Relaxed point defects in Al6Sc4MgO16 (Cm)

Each is one defect in a periodic cell, named by the atoms that it adds and removes. Nearby atoms may have rearranged, and its site needn't be the most stable one. Unless it was free, the lattice is the bulk crystal's, which may come from another functional.

One O vacancy (Al24Mg4O63Sc16), relaxed in r2SCAN:
107
Lattice="-6.9332 -5.9613 4.9969 6.9332 -5.9613 -4.9969 20.2432 0 -0.1471" pbc="T T T"
Al 23.949 -5.944 -4.4
Al 13.822 -5.957 -4.338
O 15.532 -5.949 -3.872
O 5.42 -5.939 -3.802
O 10.007 -5.943 -3.754
O 20.126 -5.945 -3.829
O 23.083 -7.323 -3.713
O 23.088 -4.561 -3.711
O 12.95 -7.332 -3.632
O 12.957 -4.573 -3.642
Al 19.458 -7.474 -3.275
Al 19.456 -4.414 -3.279
Al 9.331 -7.468 -3.197
Al 9.335 -4.411 -3.201
Sc 16.147 -7.584 -2.556
Sc 16.14 -4.305 -2.561
Sc 6.032 -7.587 -2.482
Sc 6.035 -4.303 -2.507
Al 12.787 -7.471 -1.852
Al 12.783 -4.419 -1.866
Al 2.673 -7.461 -1.788
Al 2.678 -4.407 -1.788
O 9.206 -7.482 -1.452
O 19.329 -7.483 -1.526
O 9.2 -4.409 -1.453
O 19.335 -4.403 -1.53
O 16.828 -9.083 -1.364
O 21.893 -8.761 -1.41
O 21.901 -3.108 -1.404
O 16.828 -2.809 -1.369
O 19.522 -10.433 -1.256
O 6.712 -9.088 -1.301
O 11.763 -8.77 -1.33
O 16.603 -5.943 -1.311
O 11.76 -3.12 -1.342
O 19.519 -1.451 -1.259
O 9.392 -10.439 -1.185
O 14.459 -7.417 -1.213
O 6.489 -5.923 -1.241
O 14.455 -4.473 -1.219
O 4.362 -4.436 -1.153
O 9.378 -1.466 -1.189
O 4.347 -7.403 -1.149
O 2.005 -5.932 -1.077
O 12.107 -5.944 -1.149
Mg 18.463 -5.94 -0.784
Mg 8.344 -5.947 -0.699
Sc 20.221 -3.252 -0.15
Sc 15.157 -9.215 -0.11
Sc 10.087 -8.642 -0.073
Al 15.191 -5.941 -0.103
Sc 10.09 -3.24 -0.082
Sc 15.156 -2.675 -0.112
Al 0.008 -11.905 -0.004
Sc 5.047 -9.213 -0.037
Sc -0.004 -8.617 0.004
Al 5.075 -5.937 -0.031
Sc 4.997 -2.657 -0.003
Al 11.951 -5.941 0.636
Al 1.829 -5.943 0.713
O 15.899 -7.415 1.041
O 15.89 -4.47 1.03
O 0.708 -10.438 1.132
O 10.823 -10.434 1.066
O 5.764 -7.41 1.104
O 13.665 -5.943 1.083
O 18.257 -5.937 1.13
O 5.772 -4.452 1.095
O 0.707 -1.45 1.138
O 10.826 -1.457 1.068
O 3.427 -9.072 1.228
O 13.55 -9.065 1.167
O 8.483 -8.783 1.205
O 3.549 -5.931 1.15
O 8.13 -5.943 1.212
O 8.483 -3.101 1.204
O 3.422 -2.821 1.245
O 13.548 -2.823 1.166
O -1.621 -8.786 1.303
O 11.084 -7.324 1.32
O 11.084 -4.56 1.321
O -1.63 -3.095 1.274
O 0.964 -7.323 1.381
O 0.965 -4.556 1.388
Al 17.6 -7.465 1.694
Al 17.589 -4.406 1.681
Al 7.46 -7.474 1.762
Al 7.466 -4.411 1.763
Sc 14.271 -7.583 2.398
Sc 14.271 -4.298 2.402
Sc 4.114 -7.588 2.469
Sc 4.15 -4.313 2.489
Al 10.913 -7.47 3.097
Al 10.917 -4.417 3.098
Al 0.691 -7.61 3.196
Al 0.782 -4.449 3.167
O 7.337 -7.483 3.509
O 7.328 -4.406 3.51
O -2.757 -7.471 3.594
O 14.736 -5.943 3.643
O -2.786 -4.393 3.575
O 4.6 -5.95 3.718
O 10.238 -5.943 3.81
O 0.103 -5.96 3.879
Mg -3.651 -5.929 4.326
Mg 6.458 -5.95 4.251
Al 3.171 -5.959 4.915
